Relaxed point defects in CuCd2GaTe4 (I-4)

Each is one defect in a periodic cell, named by the atoms that it adds and removes. Nearby atoms may have rearranged, and its site needn't be the most stable one. Unless it was free, the lattice is the bulk crystal's, which may come from another functional.

One Te vacancy (Cd16Cu8Ga8Te31), relaxed in r2SCANh:
63
Lattice="-12.6119 0 0 -12.6119 -12.6119 0 6.3059 6.3059 12.4383" pbc="T T T"
Cd -15.75 -9.426 0.039
Cu -6.353 -6.352 0.018
Cd -9.458 -3.209 0.014
Cd -10.086 -9.583 0.664
Te -17.535 -11.041 1.523
Te -20.402 -7.945 1.497
Te -13.948 -7.863 1.499
Te -11.218 -4.778 1.521
Te -4.911 -4.799 1.528
Te -7.622 -1.608 1.472
Te -14.021 -1.55 1.552
Ga -12.098 -9.488 2.647
Ga -18.92 -9.434 3.076
Cd -15.709 -6.354 3.102
Ga -12.603 -3.186 3.07
Ga -6.235 -3.169 3.117
Cd -9.386 -6.275 3.159
Cd -3.099 0.124 3.165
Cd -9.111 -0.344 3.426
Te -1.341 1.897 4.455
Te -17.314 -8.098 4.689
Te -10.999 -8.021 4.657
Te -14.205 -4.523 4.679
Te -7.862 -4.485 4.728
Te -11.089 -1.771 4.727
Te -4.677 -1.718 4.678
Te -7.898 1.799 4.71
Cu -15.613 -9.476 6.109
Cu -9.501 -9.413 6.214
Cd -18.893 -6.309 6.214
Cd -12.596 -6.293 6.19
Cu -3.146 -3.126 6.222
Cd -6.275 0.019 6.246
Cd -0.086 0.099 6.193
Cu -9.49 -3.137 6.262
Te -8.078 -7.872 7.735
Te -14.368 -7.85 7.749
Te -17.144 -4.703 7.74
Te -10.862 1.606 7.735
Te -4.442 1.586 7.7
Te -10.915 -4.673 7.802
Te -8.072 -1.56 7.755
Te -1.745 -1.588 7.756
Cd -6.282 3.126 9.241
Ga -9.49 -6.289 9.309
Cd -6.269 -3.11 9.325
Ga -9.487 0.02 9.333
Cd -0.009 3.172 9.32
Ga -15.738 -6.244 9.363
Ga -3.158 -0.049 9.363
Cd -12.736 -3.187 9.48
Te -7.888 -4.883 10.877
Te -11.054 -1.393 10.927
Te -7.893 1.449 10.875
Te -1.551 1.373 10.905
Te -4.691 4.849 10.861
Te 1.516 4.974 10.914
Te -4.736 -1.422 10.989
Te -14.45 -4.783 11.142
Cu -6.609 5.912 12.059
Cu -12.682 -6.188 12.376
Cu -6.354 0.029 12.376
Cd 3.105 3.181 12.432
